Relaxed structures from a DFT study of Al substituting for Sc at the coincidence interface of Al3Sc(111) with O-terminated α-quartz SiO2(0001)

They can include metastable forms and reference structures, such as a clean host or a free molecule. Learned potentials proposed many of the starting structures, and made any amorphous part.

A slab (Al60O48Sc20Si20, net moment 1.6 μB), relaxed in r2SCAN with the first 24 atoms held:
148
Lattice="8.6688 5.0049 0 -8.6688 5.0049 0 0 0 38.53" pbc="T T F"
Si -1.861 3.516 15.063
Si -6.321 6.066 15.087
Si 2.376 6.011 15.206
Si -1.43 8.113 15.268
O 2.099 2.583 15.479
O -2.145 4.993 15.578
O 1.904 7.372 15.944
O 7.324 4.431 16.205
O -1.459 2.54 16.318
O -6.46 5.19 16.513
O -0.917 7.055 16.489
O 2.559 5.065 16.567
Al 2.22 3.282 17.142
Al -2.137 5.674 17.226
Al 2.312 8.431 17.369
Sc 6.623 5.895 17.591
Al -0.446 3.307 17.721
Sc 0.767 5.935 17.681
Al -0.732 8.459 17.805
Al 0.95 0.931 17.948
Al -3.807 3.241 17.94
Al 5.022 3.236 17.925
Al 3.835 5.717 17.895
Sc -4.898 5.805 17.953
O -3.622 6.887 6.499
O 5.614 6.521 6.591
O 0.325 4.587 6.685
O 1.129 9.072 6.747
O 3.016 3.183 7.554
O 6.41 5.556 7.609
O 1.833 8.014 7.744
Si -4.369 7.157 7.883
O 1.749 2.619 8.003
Si 0.681 3.916 8.086
Si 5.178 6.473 8.148
Si 0.674 9.01 8.297
O 3.817 5.803 8.623
O -4.994 5.878 8.666
O -0.74 8.431 8.75
O -0.551 3.217 8.881
O -3.352 7.869 8.942
O 1.305 5.028 9.096
O -3.138 2.672 9.156
O -7.522 5.137 9.35
Si 2.667 5.578 9.722
Si -2.023 8.302 9.71
Si -6.056 5.649 9.84
Si -1.785 3.174 9.89
O 2.304 6.989 10.438
O -2.106 4.619 10.54
O 6.356 4.719 10.456
O 2.457 1.957 10.777
O -5.456 4.48 10.801
O 3.226 4.53 10.846
O -1.649 7.219 10.863
O -1.448 2.135 11.101
Si 2.853 8.083 11.474
Si 6.972 5.641 11.628
Si -1.725 5.784 11.574
Si 2.834 3.216 11.694
O 8.357 4.976 12.121
O 4.176 7.496 12.188
O -0.292 5.449 12.254
O 1.541 3.553 12.599
O 1.724 8.306 12.62
O 4.067 2.843 12.694
O -2.842 5.86 12.759
O 5.952 5.703 12.912
Si 0.579 9.246 13.228
Si 0.431 4.46 13.299
Si 4.848 6.76 13.435
Si -3.779 6.827 13.635
O -0.648 3.488 14
O -7.425 5.407 14.133
O -0.358 8.246 14.098
O 3.714 5.997 14.337
O -3.178 2.854 14.414
O 1.112 5.399 14.446
O -4.818 5.903 14.5
O -2.871 7.712 14.687
Sc -2.069 4.223 19.996
Al 2.33 6.654 20.022
Sc 0.825 9.113 20.046
Al -0.651 1.692 20.105
Al 0.844 4.216 20.102
Al 6.563 4.192 20.079
Al -0.626 6.667 20.102
Al 2.265 1.636 20.179
Al -4.955 4.17 20.239
Al -3.532 6.698 20.224
Al 5.188 6.651 20.173
Sc 3.681 4.128 20.253
Al -2.069 2.507 22.466
Sc 0.82 2.508 22.484
Al 3.711 2.48 22.54
Al -6.42 4.991 22.503
Al -3.508 4.983 22.506
Al -0.634 5.007 22.459
Al 2.239 5.01 22.502
Al 5.154 5.01 22.532
Al 8.045 5.012 22.474
Sc -2.064 7.524 22.487
Al 0.813 7.501 22.474
Sc 3.694 7.483 22.511
Al 0.812 0.84 24.848
Sc 0.812 5.846 24.849
Al -0.626 8.346 24.85
Al -3.524 3.337 24.856
Al -0.629 3.34 24.851
Al 2.248 3.338 24.87
Al 5.154 3.336 24.866
Sc -4.97 5.834 24.871
Al -2.074 5.849 24.855
Al 3.7 5.841 24.875
Sc 6.595 5.843 24.854
Al 2.253 8.338 24.865
Al -0.636 1.678 27.219
Al 2.256 1.672 27.232
Al -4.973 4.175 27.229
Sc -2.081 4.175 27.188
Al 0.802 4.186 27.244
Sc 3.693 4.172 27.231
Al 6.592 4.177 27.219
Al -3.521 6.678 27.218
Al -0.63 6.67 27.24
Al 2.244 6.669 27.25
Al 5.143 6.675 27.228
Sc 0.81 9.179 27.22
Sc 0.811 2.468 29.589
Al 3.701 2.514 29.591
Al -2.055 2.559 29.569
Al -6.434 4.95 29.625
Al -3.474 5.007 29.571
Al 5.078 5.025 29.625
Al 8.039 5.014 29.587
Sc -2.117 7.544 29.583
Sc 3.718 7.526 29.603
Al -0.622 5.02 29.67
Al 2.181 5.008 29.723
Al 0.767 7.461 29.722
Al 2.403 3.298 31.938
Sc -4.876 5.787 31.871
Sc 6.577 5.955 31.868
Al -0.6 8.504 31.929
Al 0.891 0.734 32.028
Al 5.088 3.473 32.03
Al 3.594 5.776 31.955
Al 2.138 8.305 31.951

A slab (Al61O48Sc19Si20, net moment 1.6 μB), relaxed in r2SCAN with the first 24 atoms held:
148
Lattice="8.6688 5.0049 0 -8.6688 5.0049 0 0 0 38.53" pbc="T T F"
Si -1.861 3.516 15.063
Si -6.321 6.066 15.087
Si 2.376 6.011 15.206
Si -1.43 8.113 15.268
O 2.099 2.583 15.479
O -2.145 4.993 15.578
O 1.904 7.372 15.944
O 7.324 4.431 16.205
O -1.459 2.54 16.318
O -6.461 5.19 16.513
O -0.917 7.055 16.489
O 2.559 5.065 16.567
Al 2.22 3.282 17.142
Al -2.137 5.674 17.226
Al 2.312 8.431 17.369
Sc 6.624 5.895 17.591
Al -0.446 3.307 17.721
Sc 0.767 5.935 17.681
Al -0.732 8.459 17.805
Al 0.95 0.931 17.948
Al -3.807 3.241 17.94
Al 5.022 3.236 17.925
Al 3.835 5.717 17.895
Sc -4.898 5.806 17.953
O -3.617 6.886 6.5
O 5.615 6.519 6.592
O 0.322 4.586 6.687
O 1.131 9.072 6.748
O 3.017 3.182 7.551
O 6.413 5.555 7.609
O 1.835 8.015 7.745
Si -4.368 7.157 7.883
O 1.751 2.62 8.004
Si 0.682 3.915 8.088
Si 5.181 6.471 8.149
Si 0.675 9.01 8.298
O 3.82 5.801 8.625
O -4.993 5.878 8.666
O -0.739 8.431 8.75
O -0.548 3.216 8.884
O -3.351 7.869 8.943
O 1.307 5.029 9.095
O -3.137 2.672 9.156
O -7.521 5.137 9.351
Si 2.668 5.579 9.722
Si -2.022 8.302 9.71
Si -6.054 5.65 9.84
Si -1.784 3.174 9.89
O 2.306 6.991 10.436
O -2.105 4.619 10.539
O 6.356 4.72 10.456
O 2.459 1.959 10.775
O -5.455 4.482 10.802
O 3.226 4.532 10.848
O -1.649 7.219 10.863
O -1.448 2.135 11.102
Si 2.854 8.084 11.474
Si 6.972 5.641 11.628
Si -1.724 5.784 11.573
Si 2.835 3.217 11.694
O 8.357 4.975 12.12
O 4.176 7.496 12.188
O -0.291 5.449 12.253
O 1.541 3.552 12.599
O 1.724 8.306 12.619
O 4.067 2.843 12.694
O -2.842 5.86 12.759
O 5.951 5.702 12.912
Si 0.579 9.246 13.227
Si 0.431 4.46 13.298
Si 4.848 6.76 13.435
Si -3.779 6.827 13.635
O -0.648 3.489 14
O -7.425 5.407 14.133
O -0.358 8.246 14.097
O 3.714 5.997 14.337
O -3.177 2.853 14.414
O 1.112 5.399 14.446
O -4.817 5.903 14.5
O -2.871 7.712 14.686
Sc -2.069 4.221 19.997
Al 2.331 6.653 20.022
Sc 0.826 9.112 20.044
Al -0.65 1.69 20.107
Al 0.845 4.213 20.102
Al 6.563 4.191 20.079
Al -0.625 6.665 20.104
Al 2.266 1.636 20.179
Al -4.955 4.168 20.239
Al 5.189 6.649 20.175
Al -3.531 6.697 20.223
Sc 3.682 4.127 20.252
Al -2.067 2.504 22.471
Sc 0.821 2.507 22.485
Al 3.712 2.479 22.538
Al -6.418 4.989 22.501
Al -3.506 4.981 22.508
Al -0.635 5.004 22.463
Al 2.24 5.008 22.5
Al 5.155 5.007 22.534
Al 8.046 5.011 22.477
Sc -2.063 7.52 22.486
Al 0.814 7.5 22.473
Sc 3.697 7.481 22.509
Al 0.813 0.839 24.846
Al -0.622 8.343 24.841
Al -3.516 3.338 24.86
Al -0.631 3.34 24.861
Al 2.246 3.333 24.867
Al 5.155 3.332 24.86
Sc -4.972 5.832 24.874
Al -2.071 5.84 24.858
Sc 0.817 5.841 24.852
Al 3.704 5.838 24.87
Sc 6.597 5.842 24.869
Al 2.259 8.334 24.856
Al -0.634 1.674 27.249
Al 2.251 1.669 27.229
Al -4.965 4.18 27.227
Sc -2.084 4.162 27.218
Al 0.798 4.183 27.249
Sc 3.694 4.162 27.215
Al 6.597 4.179 27.215
Al -3.524 6.666 27.219
Al -0.628 6.657 27.231
Al 2.244 6.662 27.239
Al 5.147 6.668 27.243
Sc 0.819 9.169 27.198
Sc 0.85 2.503 29.607
Al 3.714 2.521 29.588
Al -6.448 4.976 29.604
Al -3.484 5.006 29.604
Al 5.082 5.044 29.597
Al 8.064 5.003 29.567
Sc -2.11 7.533 29.557
Sc 3.685 7.562 29.569
Al -2.054 2.533 29.685
Al -0.612 5.023 29.675
Al 2.208 5.034 29.697
Al 0.773 7.462 29.675
Al 6.638 5.777 31.788
Sc -4.952 5.825 31.883
Al 3.681 5.847 31.914
Al -0.627 8.381 31.883
Al 0.824 0.689 31.997
Al 2.478 3.376 31.953
Al 5.146 3.45 31.978
Al 2.123 8.304 31.951

A slab (Al61O48Sc19Si20, net moment 1.6 μB), relaxed in r2SCAN with the first 24 atoms held:
148
Lattice="8.6688 5.0049 0 -8.6688 5.0049 0 0 0 38.53" pbc="T T F"
Si -1.861 3.516 15.063
Si -6.321 6.066 15.087
Si 2.376 6.011 15.206
Si -1.43 8.113 15.268
O 2.099 2.583 15.479
O -2.145 4.993 15.578
O 1.904 7.372 15.944
O 7.324 4.431 16.205
O -1.459 2.54 16.318
O -6.461 5.19 16.513
O -0.917 7.055 16.489
O 2.559 5.065 16.567
Al 2.22 3.282 17.142
Al -2.137 5.674 17.226
Al 2.312 8.431 17.369
Sc 6.624 5.895 17.591
Al -0.446 3.307 17.721
Sc 0.767 5.935 17.681
Al -0.732 8.459 17.805
Al 0.95 0.931 17.948
Al -3.807 3.241 17.94
Al 5.022 3.236 17.925
Al 3.835 5.717 17.895
Sc -4.898 5.806 17.953
O -3.622 6.889 6.498
O 5.615 6.521 6.592
O 0.319 4.588 6.687
O 1.13 9.074 6.746
O 3.016 3.185 7.556
O 6.411 5.556 7.61
O 1.835 8.017 7.744
Si -4.369 7.159 7.884
O 1.749 2.62 8.003
Si 0.68 3.915 8.087
Si 5.179 6.473 8.149
Si 0.675 9.011 8.296
O 3.819 5.802 8.624
O -4.994 5.879 8.665
O -0.739 8.431 8.75
O -0.55 3.215 8.884
O -3.35 7.87 8.942
O 1.306 5.028 9.096
O -3.138 2.673 9.156
O -7.522 5.138 9.35
Si 2.667 5.578 9.721
Si -2.022 8.302 9.71
Si -6.055 5.65 9.839
Si -1.785 3.175 9.89
O 2.304 6.989 10.437
O -2.106 4.62 10.539
O 6.356 4.72 10.455
O 2.458 1.958 10.776
O -5.456 4.481 10.8
O 3.227 4.532 10.848
O -1.65 7.22 10.864
O -1.45 2.136 11.103
Si 2.853 8.083 11.473
Si 6.972 5.642 11.628
Si -1.724 5.784 11.573
Si 2.835 3.216 11.694
O 8.357 4.976 12.12
O 4.175 7.496 12.188
O -0.291 5.449 12.254
O 1.541 3.552 12.599
O 1.724 8.306 12.619
O 4.067 2.842 12.694
O -2.842 5.86 12.759
O 5.951 5.702 12.912
Si 0.579 9.247 13.227
Si 0.431 4.46 13.298
Si 4.848 6.76 13.435
Si -3.779 6.827 13.635
O -0.648 3.489 14
O -7.425 5.407 14.133
O -0.359 8.246 14.097
O 3.714 5.997 14.337
O -3.177 2.853 14.414
O 1.113 5.399 14.446
O -4.817 5.903 14.5
O -2.872 7.712 14.687
Sc -2.069 4.223 19.995
Al 2.331 6.654 20.025
Sc 0.825 9.113 20.045
Al -0.651 1.692 20.104
Al 0.844 4.217 20.101
Al 6.564 4.191 20.078
Al -0.624 6.666 20.102
Al 2.264 1.636 20.179
Sc 3.68 4.126 20.249
Al -4.955 4.17 20.242
Al -3.531 6.698 20.223
Al 5.187 6.651 20.177
Al -2.068 2.511 22.466
Sc 0.819 2.51 22.485
Al 3.709 2.48 22.536
Al -6.421 4.99 22.503
Al -3.506 4.984 22.506
Al -0.634 5.007 22.455
Al 2.239 5.011 22.499
Al 5.153 5.009 22.53
Al 8.043 5.012 22.469
Sc -2.065 7.522 22.489
Al 0.812 7.5 22.472
Sc 3.697 7.485 22.526
Al 0.81 0.839 24.844
Sc 0.811 5.846 24.846
Sc 6.597 5.841 24.842
Al -0.627 8.343 24.848
Al -3.522 3.34 24.874
Al -0.633 3.34 24.856
Al 2.246 3.342 24.867
Al 5.152 3.337 24.862
Sc -4.974 5.837 24.861
Al -2.075 5.846 24.861
Al 3.699 5.845 24.886
Al 2.254 8.337 24.878
Al -0.654 1.684 27.21
Al 2.248 1.657 27.226
Sc 3.691 4.15 27.208
Sc -2.057 4.19 27.209
Al 6.577 4.178 27.21
Al -3.523 6.663 27.211
Al -0.617 6.679 27.245
Sc 0.787 9.19 27.198
Al -4.971 4.131 27.269
Al 0.817 4.195 27.251
Al 2.284 6.694 27.323
Al 5.109 6.699 27.268
Al -2.127 2.53 29.559
Sc 0.792 2.468 29.581
Al 3.696 2.527 29.565
Al -6.386 4.875 29.581
Al -3.538 4.966 29.556
Al 8.042 5.009 29.556
Al 5.03 5.107 29.587
Sc -2.129 7.531 29.572
Al -0.609 5.028 29.683
Al 2.201 5.043 29.676
Al 0.81 7.461 29.675
Al -3.729 3.228 31.697
Al -0.567 8.447 31.844
Al 2.375 3.358 31.859
Sc -4.86 5.875 31.871
Al 3.667 5.863 31.9
Sc 6.662 5.923 31.872
Al 2.254 8.318 31.882
Al 0.944 0.696 31.959
Al 5.086 3.535 31.953

A slab (Al61O48Sc19Si20, net moment 0.7 μB), relaxed in r2SCAN with the first 24 atoms held:
148
Lattice="8.6688 5.0049 0 -8.6688 5.0049 0 0 0 38.53" pbc="T T F"
Si -1.861 3.516 15.063
Si -6.321 6.066 15.087
Si 2.376 6.011 15.206
Si -1.43 8.113 15.268
O 2.099 2.583 15.479
O -2.145 4.993 15.578
O 1.904 7.372 15.944
O 7.324 4.431 16.205
O -1.459 2.54 16.318
O -6.461 5.19 16.513
O -0.917 7.055 16.489
O 2.559 5.065 16.567
Al 2.22 3.282 17.142
Al -2.137 5.674 17.226
Al 2.312 8.431 17.369
Sc 6.624 5.895 17.591
Al -0.446 3.307 17.721
Sc 0.767 5.935 17.681
Al -0.732 8.459 17.805
Al 0.95 0.931 17.948
Al -3.807 3.241 17.94
Al 5.022 3.236 17.925
Al 3.835 5.717 17.895
Sc -4.898 5.806 17.953
O 0.385 0.67 6.656
O -3.071 2.718 6.699
O 0.254 9.26 6.651
O 3.213 2.735 7.202
O -0.49 4.246 7.248
O -3.238 5.689 7.206
Al -2.275 4.213 7.261
O 1.835 2.586 7.762
Si -4.329 6.647 7.944
Si -2.984 1.801 8.012
Si 0.82 3.904 8.142
Si 8.325 4.901 8.1
O 6.917 5.776 8.098
O 1.838 5.145 8.427
O 4.351 6.127 8.673
O -0.921 8.495 8.745
O -5.271 5.641 8.765
O -2.463 3.159 8.945
O -3.495 7.694 8.882
O -7.909 5.354 9.244
Si 2.997 5.621 9.456
O 0.127 3.415 9.575
Si -2.132 8.037 9.672
Si -6.443 5.629 9.858
Si -1.345 3.098 10.154
O 2.403 6.875 10.309
O -1.653 6.694 10.447
O 3.273 4.432 10.549
O -1.462 1.658 10.829
O 2.312 1.951 10.79
O 6.212 4.183 10.786
O -5.952 4.433 10.845
O -1.888 4.174 11.207
Si 2.746 7.963 11.441
Si 2.765 3.278 11.572
Si 6.915 5.33 11.665
Si -1.717 5.697 11.687
O 4.161 7.529 12.121
O -0.313 9.808 12.165
O 1.484 3.795 12.42
O -0.325 5.722 12.496
O 3.927 2.939 12.68
O -2.945 6.032 12.671
O 1.677 8.03 12.667
O 5.926 5.703 12.909
Si 0.407 4.548 13.327
Si 0.635 9.111 13.252
Si 4.829 6.794 13.389
Si -3.855 6.958 13.608
O -0.652 3.504 13.969
O -7.329 5.312 14.081
O -0.31 8.18 14.163
O 3.678 6.038 14.281
O -3.171 2.868 14.374
O 1.104 5.335 14.549
O -4.808 5.976 14.501
O -2.881 7.801 14.635
Sc -2.067 4.221 19.991
Al 2.333 6.655 20.021
Sc 0.826 9.115 20.045
Al -0.649 1.691 20.106
Al 0.846 4.216 20.102
Al 6.565 4.191 20.08
Al -0.623 6.666 20.104
Al 2.267 1.637 20.178
Al -4.953 4.17 20.238
Al 5.189 6.649 20.174
Al -3.529 6.697 20.221
Sc 3.685 4.129 20.254
Al -2.066 2.505 22.465
Sc 0.822 2.507 22.482
Al 3.714 2.48 22.54
Al -6.416 4.99 22.503
Al -3.505 4.982 22.504
Al -0.632 5.007 22.458
Al 2.241 5.009 22.502
Al 5.156 5.008 22.535
Al 8.048 5.012 22.478
Sc -2.062 7.523 22.485
Al 0.815 7.502 22.473
Sc 3.697 7.48 22.507
Al -0.626 3.338 24.848
Al -2.069 5.847 24.847
Al -0.621 8.348 24.849
Al 0.814 0.842 24.852
Al -3.519 3.335 24.852
Al 2.252 3.337 24.867
Al 5.155 3.338 24.865
Sc -4.967 5.834 24.875
Sc 0.815 5.846 24.854
Al 3.705 5.839 24.876
Sc 6.599 5.841 24.862
Al 2.255 8.34 24.856
Al -0.639 1.684 27.243
Al 2.258 1.673 27.223
Al -4.965 4.175 27.217
Sc -2.083 4.181 27.172
Al 0.8 4.179 27.241
Sc 3.705 4.173 27.234
Al 6.602 4.181 27.225
Al -3.519 6.677 27.214
Al -0.628 6.668 27.233
Al 2.252 6.665 27.236
Al 5.159 6.679 27.243
Sc 0.818 9.181 27.221
Sc -2.104 7.522 29.548
Sc 0.856 2.484 29.582
Al 3.741 2.528 29.605
Al -6.408 4.968 29.603
Al -3.462 4.975 29.575
Al 2.18 5.019 29.647
Al 7.995 5.071 29.646
Sc 3.684 7.533 29.556
Al -2.052 2.518 29.663
Al -0.625 4.987 29.664
Al 5.156 5.088 29.743
Al 0.747 7.471 29.735
Al 5.133 3.454 31.942
Sc -4.842 5.771 31.875
Al 3.462 5.804 31.863
Al 2.148 8.301 31.936
Al -0.72 8.573 31.861
Al 0.951 0.694 31.954
Al 2.454 3.289 31.963

A slab (Al60O48Sc20Si20, net moment 3.5 μB), relaxed in r2SCAN with the first 24 atoms held:
148
Lattice="8.6688 5.0049 0 -8.6688 5.0049 0 0 0 38.53" pbc="T T F"
Si -1.861 3.516 15.063
Si -6.321 6.066 15.087
Si 2.376 6.011 15.206
Si -1.43 8.113 15.268
O 2.099 2.583 15.479
O -2.145 4.993 15.578
O 1.904 7.372 15.944
O 7.324 4.431 16.205
O -1.459 2.54 16.318
O -6.461 5.19 16.513
O -0.917 7.055 16.489
O 2.559 5.065 16.567
Al 2.22 3.282 17.142
Al -2.137 5.674 17.226
Al 2.312 8.431 17.369
Sc 6.624 5.895 17.591
Al -0.446 3.307 17.721
Sc 0.767 5.935 17.681
Al -0.732 8.459 17.805
Al 0.95 0.931 17.948
Al -3.807 3.241 17.94
Al 5.022 3.236 17.925
Al 3.835 5.717 17.895
Sc -4.898 5.806 17.953
O 0.642 0.6 6.179
O 5.102 6.653 6.48
O 0.156 4.361 6.665
O -3.345 6.762 6.7
O 0.32 9.411 6.693
O 3.217 3.184 7.47
O 1.883 2.727 7.804
Si -4.306 7.04 7.93
Si 5.631 6.521 8.005
Si 0.876 4.043 8.057
O 7.088 5.778 8.064
Si -0.307 9.814 8.205
O -5.174 5.818 8.555
O 1.797 5.208 8.683
O -2.751 2.921 8.771
O 4.425 5.778 8.808
O -0.848 8.419 8.819
O -7.787 5.387 9.141
O -0.161 3.561 9.218
O -3.426 7.667 9.168
Si 3.038 5.592 9.615
Si -6.294 5.716 9.699
Si -1.613 3.279 9.848
Si -2.077 8.195 9.847
O 2.564 6.971 10.322
O 2.35 2.032 10.644
O -2.147 4.589 10.632
O 6.292 4.589 10.615
O -5.782 4.543 10.697
O 3.272 4.504 10.811
O -1.465 2.074 10.937
O -1.563 7.161 10.972
Si 2.787 8.123 11.397
Si 2.846 3.19 11.634
Si 6.926 5.659 11.626
Si -1.689 5.726 11.659
O -4.544 2.745 12.24
O 8.319 5.061 12.183
O -0.235 5.371 12.265
O 1.583 8.215 12.488
O 4.086 2.722 12.595
O 1.619 3.528 12.639
O -2.781 5.809 12.86
O 5.885 5.848 12.869
Si 0.56 9.229 13.195
Si 0.475 4.402 13.326
Si 4.786 6.889 13.413
Si -3.765 6.808 13.641
O -0.641 3.444 14.003
O -7.349 5.339 14.1
O -0.361 8.243 14.1
O 3.669 6.056 14.278
O -3.213 2.894 14.463
O 1.105 5.357 14.491
O -4.799 5.922 14.544
O -2.881 7.746 14.676
Sc -2.069 4.224 19.996
Al 2.33 6.655 20.022
Sc 0.825 9.114 20.047
Al -0.651 1.692 20.105
Al 0.844 4.217 20.103
Al 6.563 4.192 20.079
Al -0.626 6.667 20.103
Al 2.265 1.637 20.18
Al -4.955 4.17 20.24
Al -3.532 6.698 20.224
Al 5.188 6.651 20.174
Sc 3.682 4.128 20.253
Al -2.069 2.507 22.466
Sc 0.82 2.508 22.485
Al 3.711 2.48 22.54
Al -6.419 4.991 22.504
Al -3.508 4.983 22.507
Al -0.635 5.007 22.46
Al 2.239 5.011 22.502
Al 5.154 5.01 22.532
Al 8.045 5.012 22.475
Sc -2.064 7.524 22.488
Al 0.813 7.501 22.474
Sc 3.694 7.483 22.511
Al 0.812 0.841 24.848
Sc 0.812 5.846 24.849
Al -3.524 3.337 24.856
Al -0.629 3.34 24.852
Al 2.248 3.338 24.871
Al 5.154 3.336 24.866
Sc -4.97 5.834 24.872
Al -2.074 5.849 24.855
Al 3.7 5.841 24.876
Sc 6.595 5.843 24.854
Al -0.625 8.346 24.85
Al 2.253 8.339 24.865
Al -0.636 1.678 27.22
Al 2.256 1.672 27.232
Al -4.973 4.175 27.229
Sc -2.081 4.176 27.188
Al 0.802 4.186 27.245
Sc 3.693 4.173 27.232
Al 6.592 4.177 27.22
Al -3.521 6.678 27.218
Al -0.63 6.671 27.24
Al 5.143 6.675 27.228
Sc 0.81 9.179 27.22
Al 2.244 6.67 27.25
Sc 0.811 2.469 29.59
Al 3.701 2.514 29.592
Al -2.055 2.559 29.569
Al -6.434 4.951 29.625
Al -3.474 5.008 29.572
Al 5.078 5.025 29.626
Al 8.039 5.014 29.588
Sc -2.117 7.544 29.584
Sc 3.718 7.526 29.603
Al -0.622 5.02 29.671
Al 2.181 5.008 29.724
Al 0.768 7.462 29.723
Al 2.403 3.298 31.938
Sc -4.876 5.787 31.871
Sc 6.577 5.956 31.868
Al -0.6 8.504 31.93
Al 0.891 0.734 32.029
Al 5.088 3.473 32.031
Al 3.594 5.776 31.955
Al 2.138 8.305 31.951

A slab (Al61O48Sc19Si20, net moment 1.6 μB), relaxed in r2SCAN with the first 24 atoms held:
148
Lattice="8.6688 5.0049 0 -8.6688 5.0049 0 0 0 38.53" pbc="T T F"
Si -1.861 3.516 15.063
Si -6.321 6.066 15.087
Si 2.376 6.011 15.206
Si -1.43 8.113 15.268
O 2.099 2.583 15.479
O -2.145 4.993 15.578
O 1.904 7.372 15.944
O 7.324 4.431 16.205
O -1.459 2.54 16.318
O -6.461 5.19 16.513
O -0.917 7.055 16.489
O 2.559 5.065 16.567
Al 2.22 3.282 17.142
Al -2.137 5.674 17.226
Al 2.312 8.431 17.369
Sc 6.624 5.895 17.591
Al -0.446 3.307 17.721
Sc 0.767 5.935 17.681
Al -0.732 8.459 17.805
Al 0.95 0.931 17.948
Al -3.807 3.241 17.94
Al 5.022 3.236 17.925
Al 3.835 5.717 17.895
Sc -4.898 5.806 17.953
O -3.626 6.89 6.497
O 5.619 6.513 6.594
O 0.32 4.588 6.687
O 1.128 9.078 6.746
O 3.018 3.189 7.562
O 6.414 5.552 7.617
O 1.835 8.02 7.74
Si -4.369 7.159 7.884
O 1.75 2.622 8.004
Si 0.68 3.916 8.088
Si 5.181 6.47 8.15
Si 0.675 9.013 8.296
O 3.818 5.802 8.625
O -4.994 5.88 8.665
O -0.736 8.429 8.751
O -0.551 3.216 8.883
O -3.348 7.867 8.942
O 1.305 5.029 9.096
O -3.139 2.673 9.156
O -7.522 5.139 9.351
Si 2.667 5.578 9.722
Si -2.02 8.301 9.711
Si -6.055 5.651 9.84
Si -1.786 3.175 9.89
O 2.304 6.991 10.436
O -2.106 4.62 10.539
O 6.357 4.719 10.455
O 2.459 1.96 10.775
O -5.456 4.482 10.801
O 3.226 4.534 10.849
O -1.649 7.219 10.865
O -1.45 2.136 11.102
Si 2.853 8.084 11.473
Si 6.971 5.642 11.628
Si -1.724 5.784 11.574
Si 2.835 3.217 11.694
O 8.356 4.977 12.121
O 4.175 7.497 12.188
O -0.291 5.448 12.253
O 1.542 3.552 12.601
O 1.723 8.306 12.618
O 4.068 2.842 12.694
O -2.841 5.859 12.76
O 5.95 5.703 12.911
Si 0.579 9.247 13.227
Si 0.431 4.46 13.299
Si 4.847 6.761 13.435
Si -3.778 6.827 13.635
O -0.648 3.488 14
O -7.425 5.407 14.133
O -0.359 8.246 14.097
O 3.714 5.998 14.336
O -3.177 2.853 14.414
O 1.112 5.399 14.446
O -4.817 5.903 14.5
O -2.872 7.712 14.687
Sc -2.071 4.223 19.993
Al 2.329 6.653 20.021
Sc 0.824 9.113 20.043
Al -0.65 1.692 20.11
Al 0.842 4.215 20.108
Al 6.563 4.194 20.079
Al -0.626 6.666 20.101
Al 2.264 1.637 20.184
Sc 3.681 4.127 20.248
Al -4.956 4.171 20.239
Al 5.188 6.65 20.174
Al -3.534 6.698 20.224
Al -2.07 2.506 22.465
Sc 0.821 2.508 22.508
Al 3.711 2.479 22.541
Al -6.421 4.99 22.507
Al -3.509 4.984 22.505
Al -0.635 5.007 22.457
Al 2.238 5.01 22.5
Al 5.154 5.009 22.527
Al 8.045 5.014 22.475
Sc -2.064 7.525 22.487
Al 0.812 7.505 22.469
Sc 3.692 7.483 22.512
Sc 0.812 5.853 24.845
Al -0.625 8.353 24.846
Al 0.809 0.838 24.87
Al -3.528 3.338 24.852
Al -0.63 3.343 24.861
Al 2.246 3.341 24.887
Al 5.155 3.334 24.862
Sc -4.973 5.837 24.88
Al 3.696 5.844 24.872
Sc 6.589 5.844 24.852
Al -2.075 5.854 24.85
Al 2.255 8.345 24.865
Al -4.984 4.183 27.241
Sc -2.104 4.192 27.161
Sc 3.722 4.181 27.206
Al 6.605 4.182 27.218
Al -3.53 6.687 27.223
Al -0.636 6.668 27.23
Al 5.144 6.686 27.224
Sc 0.812 9.141 27.21
Al -0.612 1.69 27.259
Al 2.211 1.695 27.317
Al 0.806 4.167 27.282
Al 2.256 6.663 27.256
Al -2.052 2.559 29.535
Al 3.66 2.487 29.59
Al -6.433 5.027 29.621
Al -3.459 5.008 29.563
Al -0.631 5.035 29.617
Al 5.046 4.999 29.607
Al 8.082 5.094 29.567
Sc 3.728 7.532 29.628
Sc -2.1 7.557 29.588
Al 2.173 4.966 29.662
Al 0.79 7.465 29.734
Al 0.664 2.601 29.753
Sc 6.48 5.951 31.837
Al 2.346 3.221 31.897
Sc -4.773 5.746 31.898
Al 3.506 5.707 31.928
Al 2.157 8.389 31.92
Al -0.573 8.617 31.898
Al 0.913 0.849 31.959
Al 5.077 3.423 32.003
